Relaxed surfaces of CV7ZrSc7O32 (Fmm2)

Miller indices refer to the conventional cell with roughly a = 13.5 Å, b = 13.5 Å, c = 12.0 Å. A slab's termination, or an adsorbate's site, needn't be the most stable one. Unless it was free, the lattice is the bulk crystal's, which may come from another functional.

A (010) slab (2 C, 64 O, 14 Sc, 14 V and 2 Zr atoms), relaxed in r2SCAN with the first 40 atoms held:
96
Lattice="9.0595 0 0 -1.0054 9.0035 0 0 0 27.7525" pbc="T T F"
Sc 7.146 7.989 12.03
O 5.309 3.991 12.084
O 3.378 5.72 12.084
V 5.079 5.678 12.063
O 8.309 6.186 12.142
O 5.226 8.944 12.142
V 4.53 0 12.174
O 4.282 1.684 12.206
Sc 6.546 2.254 12.174
O 1.198 4.442 12.206
V -0.502 4.502 12.174
Sc 1.513 6.756 12.174
V 1.052 1.176 12.284
O 8.41 1.218 12.263
Sc 3.119 3.487 12.318
O 0.277 8.493 12.263
O 5.721 6.396 13.433
O 1.846 2.064 13.523
O 7.791 3.712 13.474
O 2.824 8.155 13.474
O 6.194 1.906 14.239
O 1.207 6.367 14.239
O 7.272 8.129 14.229
O 3.49 3.902 14.436
O 3.833 1.137 15.538
V 5.502 1.059 15.538
O 8.674 1.616 15.538
Sc 2.259 2.525 15.538
Sc 7.387 3.332 15.538
O 0.705 3.936 15.538
C 4.068 4.548 15.538
O 5.48 4.48 15.538
V 0.442 5.585 15.538
O 7.773 5.598 15.538
O 3.845 5.943 15.538
Zr 5.93 6.629 15.538
Sc 2.491 7.711 15.538
O 4.701 8.346 15.538
O 0.644 8.8 15.538
V 8.019 8.964 15.538
O 6.377 1.888 7.526
O 1.169 6.547 7.526
O 3.08 3.443 7.6
O 7.58 8.473 7.842
O 3.76 1.01 8.615
O 0.587 3.849 8.615
O 7.782 5.635 8.594
O 4.737 8.359 8.594
V 5.522 1.053 8.672
O 5.629 4.214 8.694
V 3.941 4.406 8.72
V 0.433 5.605 8.672
O 3.564 6.062 8.694
C 0.097 0.109 8.863
O 1.513 0.055 8.865
O -0.114 1.51 8.865
Zr 1.956 2.187 8.908
Sc 7.476 3.176 8.876
Sc 6.438 7.197 8.866
Sc 2.327 7.783 8.876
O 7.585 8.48 10.043
O 6.22 1.797 10.072
O 3.247 3.629 10.122
O 1.096 6.381 10.072
O 5.879 6.572 10.822
O 7.834 3.648 10.879
O 2.756 8.19 10.879
O 1.738 1.943 10.954
O 3.489 3.901 16.638
O 6.205 1.91 16.831
O 1.209 6.378 16.831
O 7.248 8.102 16.817
O 1.826 2.041 17.531
O 7.788 3.732 17.611
O 2.844 8.154 17.611
O 5.728 6.403 17.669
Sc 3.078 3.441 18.66
Sc 6.58 2.274 18.848
Sc 1.53 6.792 18.848
Sc 7.057 7.888 18.85
V 1.084 1.211 18.887
O 8.406 1.187 18.935
O 0.247 8.486 18.935
O 4.296 1.688 18.961
O 1.201 4.457 18.961
V 8.537 4.477 18.987
V 3.502 8.981 18.987
O 5.26 3.947 19.098
O 3.339 5.665 19.098
V 5.068 5.665 19.081
O 8.363 6.203 19.084
O 5.237 9 19.084
O 1.826 2.041 20.087
O 7.781 3.572 20.157
O 5.874 6.567 20.215
O 2.687 8.129 20.157

A (100) slab (2 C, 64 O, 14 Sc, 14 V and 2 Zr atoms), relaxed in r2SCAN with the first 32 atoms held:
96
Lattice="9.0426 0 0 -0.9735 8.9901 0 0 0 28.5043" pbc="T T F"
O 7.433 8.281 11.973
O 6.155 1.954 12.172
O 3.402 3.79 12.241
O 1.28 6.329 12.172
O 7.852 3.663 12.945
O 5.855 6.523 12.937
O 2.796 8.2 12.945
O 1.761 1.962 12.975
O 8.403 1.232 14.221
V 5.092 5.673 14.234
O 8.323 6.182 14.208
Sc 7.155 7.972 14.16
O 0.32 8.487 14.221
O 5.25 8.94 14.208
V 4.521 0 14.252
V 1.057 1.178 14.271
O 4.288 1.687 14.296
Sc 6.536 2.245 14.252
Sc 3.121 3.477 14.344
O 5.328 3.992 14.283
O 1.215 4.445 14.296
V -0.487 4.495 14.252
O 3.395 5.727 14.283
Sc 1.528 6.74 14.252
O 5.796 6.457 15.53
O 1.821 2.028 15.567
O 7.804 3.705 15.56
O 2.844 8.158 15.56
O 6.288 1.834 16.332
O 1.147 6.449 16.332
O 7.436 8.285 16.263
O 3.398 3.786 16.531
O 1.579 8.969 6.443
O 7.854 1.112 7.224
O 0.613 8.314 7.291
O 4.518 1.506 7.463
Sc 6.551 2.369 7.729
V 3.274 0.518 7.967
Sc 0.206 0.48 8.3
O 7.64 3.588 8.746
O 2.009 1.486 8.797
O 5.232 6.531 8.901
O 2.942 8.167 8.912
V 3.614 6.149 9.143
O 3.567 4.271 9.246
O 6.1 1.857 9.621
O 1.569 6.205 9.609
O 7.56 8.174 9.774
Sc 7.554 3.256 10.62
O 8.825 1.26 10.665
O 8.028 5.698 10.728
O 0.757 3.739 10.814
V 0.651 5.454 10.831
Zr 6.213 6.819 10.841
O 3.696 1.075 10.943
V 5.43 1.079 10.949
Sc 1.803 1.934 10.871
V 4.144 4.55 10.913
O 5.851 4.58 10.922
C 8.069 8.86 10.904
O 3.828 6.318 11.048
Sc 2.286 7.901 10.986
O 4.92 8.469 10.985
O 0.412 8.781 10.979
O 8.836 1.823 17.456
Sc 7.294 3.406 17.518
O 0.885 3.974 17.519
O 5.42 4.286 17.525
V 0.11 0.055 17.591
O 1.816 0.085 17.582
C 4.034 4.365 17.6
V 0.422 5.574 17.555
O 7.73 5.57 17.561
Sc 5.837 6.429 17.633
V 5.659 0.959 17.673
Zr 2.178 2.324 17.664
O 4.792 8.234 17.69
O 3.993 1.203 17.776
O 3.816 5.755 17.84
Sc 2.546 7.751 17.885
O 3.526 3.679 18.73
O 6.577 1.71 18.896
O 1.092 6.352 18.884
O 7.602 8.766 19.258
V 8.622 1.654 19.361
O 1.198 2.036 19.603
O 7.95 3.672 19.593
O 6.043 5.981 19.707
O 2.632 8.083 19.758
Sc 4.241 4.975 20.204
V 7.309 5.013 20.537
Sc 1.543 6.864 20.775
O -0.49 6.001 21.042
O 5.621 3.819 21.213
O 2.845 5.607 21.28
O 6.587 4.474 22.061

A (110) slab (3 C, 96 O, 21 Sc, 21 V and 3 Zr atoms), relaxed in r2SCAN with the first 62 atoms held:
144
Lattice="9.533 0 0 0 12.0802 0 0 0 28.8582" pbc="T T F"
O 3.85 1.921 11.752
O 5.702 4.11 11.807
O 8.641 4.867 11.789
O 0.999 6.988 11.825
O 3.912 7.961 11.813
O 5.747 10.15 11.762
O 1.492 3.315 12.317
O 3.362 5.55 12.347
O 6.335 6.515 12.266
O 8.142 8.809 12.289
O 1.519 9.443 12.343
O 3.318 11.59 12.303
O 6.208 0.475 12.394
O 8.079 2.541 12.353
Sc 7.291 10.719 13.143
Sc 2.358 1.368 13.18
V 2.41 4.457 13.232
V 7.268 7.618 13.167
V 7.112 1.578 13.323
Sc 7.088 4.678 13.347
Sc 2.488 7.408 13.31
V 2.436 10.497 13.258
O 3.328 3.403 14.147
O 8.171 6.515 14.096
O 6.301 8.581 14.137
O 1.484 11.59 14.143
O 8.044 0.475 14.223
O 6.237 2.769 14.201
O 1.528 5.55 14.187
O 3.354 9.355 14.173
O 3.848 0.948 14.665
O 0.935 1.921 14.676
O 8.632 4.11 14.728
O 0.997 7.961 14.738
O 8.678 10.15 14.682
O 5.738 10.907 14.701
O 5.593 5.235 14.848
O 4.038 6.993 14.854
Sc 0.048 0.004 15.628
V 0.048 3.02 15.628
Sc 4.815 3.388 15.628
Sc 0.048 6.044 15.628
C 4.815 6.102 15.628
Zr 4.815 8.894 15.628
V 0.048 9.061 15.628
V 4.815 12.027 15.628
O 4.037 5.235 16.409
O 5.592 6.993 16.403
O 0.997 4.11 16.528
O 8.632 7.961 16.518
O 5.781 0.948 16.592
O 8.694 1.921 16.58
O 0.952 10.15 16.574
O 3.891 10.907 16.555
O 1.585 0.475 17.033
O 3.392 2.769 17.056
O 6.301 3.403 17.11
O 8.101 5.55 17.069
O 3.328 8.581 17.12
O 6.275 9.355 17.083
O 8.145 11.59 17.113
O 1.458 6.515 17.16
O 6.508 9.191 7.447
O 1.698 0.29 7.48
O 2.985 3.007 7.491
O 6.537 3.147 7.511
O 7.883 5.74 7.499
O 1.644 6.454 7.549
O 3.007 9.033 7.529
O 7.908 11.83 7.501
V 2.429 1.587 8.293
V 7.173 10.511 8.292
V 7.201 4.437 8.351
V 2.372 7.739 8.392
Sc 2.453 4.757 8.556
Sc 7.21 7.489 8.577
Sc 7.303 1.356 8.716
Sc 2.277 10.766 8.739
O 3.45 0.523 9.254
O 8.215 3.349 9.344
O 6.167 5.465 9.308
O 3.418 6.612 9.291
O 8.187 9.507 9.259
O 6.194 11.558 9.305
O 1.383 2.38 9.369
O 1.385 8.755 9.409
O 0.965 4.863 9.949
O 5.733 7.969 9.938
O 5.76 1.923 9.993
O 3.851 4.13 9.963
O 8.616 7.06 9.979
O 3.838 10.166 9.995
O 8.74 0.915 10.145
O 0.808 11.275 10.127
Sc 4.798 0.007 10.801
Sc 4.805 6.046 10.798
Sc 0.004 9.386 10.835
C 0.016 0.038 10.924
Zr 0.03 2.84 10.859
V 4.792 3.026 10.872
V 0.036 5.989 10.888
V 4.802 9.064 10.873
O 0.777 0.932 11.684
O 8.781 11.245 11.677
V 2.511 1.592 17.918
Sc 7.058 7.388 17.943
V 7.18 4.499 18.035
Sc 2.522 4.671 17.959
V 7.23 10.469 18.007
Sc 7.241 1.407 18.082
V 2.355 7.617 18.088
Sc 2.355 10.708 18.12
O 5.999 5.536 18.7
O 3.439 0.506 18.845
O 1.528 2.648 18.827
O 1.474 8.823 18.943
O 8.139 9.35 18.936
O 6.305 11.543 18.931
O 8.099 3.334 18.962
O 3.305 6.513 18.986
O 8.738 0.942 19.54
O 3.77 3.974 19.544
O 1.063 5.09 19.479
O 8.187 6.374 19.476
O 5.791 8.006 19.542
O 0.93 11.351 19.535
O 5.842 1.938 19.59
O 3.773 10.137 19.612
Sc 4.84 0.031 20.309
Zr 0.086 2.821 20.261
Sc 4.83 6.094 20.293
Sc 0.083 9.517 20.33
C 0.062 0.09 20.351
V 4.824 3.026 20.525
V 9.461 5.932 20.479
V 4.817 9.087 20.539
O 0.74 1.066 21.082
O 0.361 7.464 21.119
O 8.925 11.256 21.086
O 5.514 4.373 21.33
O 4.137 1.73 21.394
O 9.086 4.457 21.415
O 4.14 7.798 21.412
O 5.536 10.373 21.381

A (101) slab (3 C, 96 O, 21 Sc, 21 V and 3 Zr atoms), relaxed in r2SCAN with the first 50 atoms held:
144
Lattice="9.0595 0 0 0 13.459 0 0 0 27.8211" pbc="T T F"
Sc 7.524 0 11.318
Sc 2.259 6.729 12.002
Sc 6.546 3.365 12.273
Sc 6.546 10.094 12.273
Zr 1.903 0 12.4
O 1.846 4.714 12.463
O 1.846 8.745 12.463
O 1.694 2.106 12.633
O 6.194 5.43 12.62
O 6.194 8.029 12.62
O 1.694 11.353 12.633
O 6.24 1.299 12.662
O 6.24 12.16 12.662
O 4.282 3.397 12.843
O 4.282 10.062 12.843
O 8.674 6.729 12.91
O 8.877 0 13.085
O 8.41 3.454 13.309
O 8.41 10.005 13.309
O 3.746 0 13.431
V 5.474 0 13.443
V 1.052 3.475 13.35
O 3.833 6.729 13.39
V 1.052 9.984 13.35
V 5.502 6.729 13.468
C 0.041 0 14.481
O 1.453 0 14.548
V 4.53 3.365 14.527
V 4.53 10.094 14.527
O 6.231 3.333 14.586
V 9.024 6.729 14.567
O 6.231 10.126 14.586
O 1.649 6.729 14.731
O 1.282 3.454 15.037
O 1.282 10.005 15.037
O 5.737 0 15.093
O 8.523 1.102 15.127
O 8.523 12.357 15.127
O 5.706 6.729 15.184
O 3.764 2.065 15.317
O 3.764 11.394 15.317
O 3.829 4.665 15.375
O 8.277 5.421 15.401
O 8.277 8.038 15.401
O 3.829 8.794 15.375
Sc 8.152 3.221 15.542
Sc 8.152 10.238 15.542
Sc 3.36 0 15.697
Sc 3.497 6.729 15.819
Sc 7.291 0 16.504
O 5.718 4.757 7.748
O 5.718 8.702 7.748
O 5.714 1.993 7.849
O 1.102 5.353 7.825
O 1.102 8.106 7.825
O 5.714 11.466 7.849
O 1.235 1.367 7.992
O 1.235 12.092 7.992
Sc 1.447 3.381 8.141
Sc 1.447 10.078 8.141
Sc 5.993 0 8.172
Zr 5.853 6.729 8.255
O 3.873 0 8.484
O 7.955 0 8.534
O 8.388 3.337 8.481
O 8.388 10.122 8.481
O 3.421 3.4 8.591
V 5.133 3.378 8.614
O 3.421 10.059 8.591
V 5.133 10.081 8.614
V 0.542 6.729 8.652
V 0.589 0 8.753
O 3.885 6.729 8.788
O 7.827 6.729 8.751
V 4.003 0 10.132
V 8.572 3.366 10.123
C 4.085 6.729 10.126
V 8.572 10.093 10.123
O 5.769 0 10.186
O 1.27 3.417 10.153
O 5.567 6.729 10.243
O 1.27 10.042 10.153
O 5.352 3.376 10.331
O 0.905 6.729 10.304
O 5.352 10.083 10.331
O 0.715 0 10.519
O 3.563 5.623 10.758
O 3.563 7.836 10.758
O 3.278 1.337 10.895
O 7.826 2.044 10.898
O 7.805 4.689 10.855
O 7.805 8.77 10.855
O 7.826 11.415 10.898
O 3.278 12.122 10.895
Sc 3.217 3.554 11.072
Sc 3.217 9.905 11.072
Sc 7.467 6.729 11.293
Sc 2.422 3.367 16.823
Sc 2.422 10.092 16.823
O 6.91 1.987 16.952
O 6.691 4.612 17.041
Zr 6.957 6.729 16.997
O 6.691 8.847 17.041
O 6.91 11.472 16.952
O 2.178 1.31 17.074
O 2.178 12.149 17.074
O 2.32 5.413 17.192
O 2.32 8.046 17.192
O 0.218 3.349 17.446
O 0.218 10.11 17.446
O 4.582 0 17.621
O 4.726 6.729 17.626
O 4.332 3.248 17.711
O 8.955 6.729 17.718
O 4.332 10.211 17.711
V 6.074 3.246 17.79
V 6.074 10.213 17.79
V 1.491 0 17.931
O 8.808 0 17.862
V 1.584 6.729 17.993
C 4.476 6.729 18.953
O 6.845 6.729 18.958
V 0.408 3.357 19.187
O 2.145 3.41 19.215
O 2.145 10.049 19.215
V 0.408 10.102 19.187
V 4.819 0 19.315
O 6.196 3.338 19.44
O 6.196 10.121 19.44
O 6.538 0 19.541
O 4.325 5.611 19.539
O 4.325 7.848 19.539
O 1.66 0 19.557
O 1.635 6.729 19.64
Sc 4.096 3.472 19.705
Sc 4.096 9.987 19.705
Sc 8.475 0 19.848
Sc 8.521 6.729 19.791
O 4.224 1.456 20.023
O 8.875 1.99 19.987
O 8.838 4.704 19.965
O 8.838 8.755 19.965
O 8.875 11.468 19.987
O 4.224 12.003 20.023
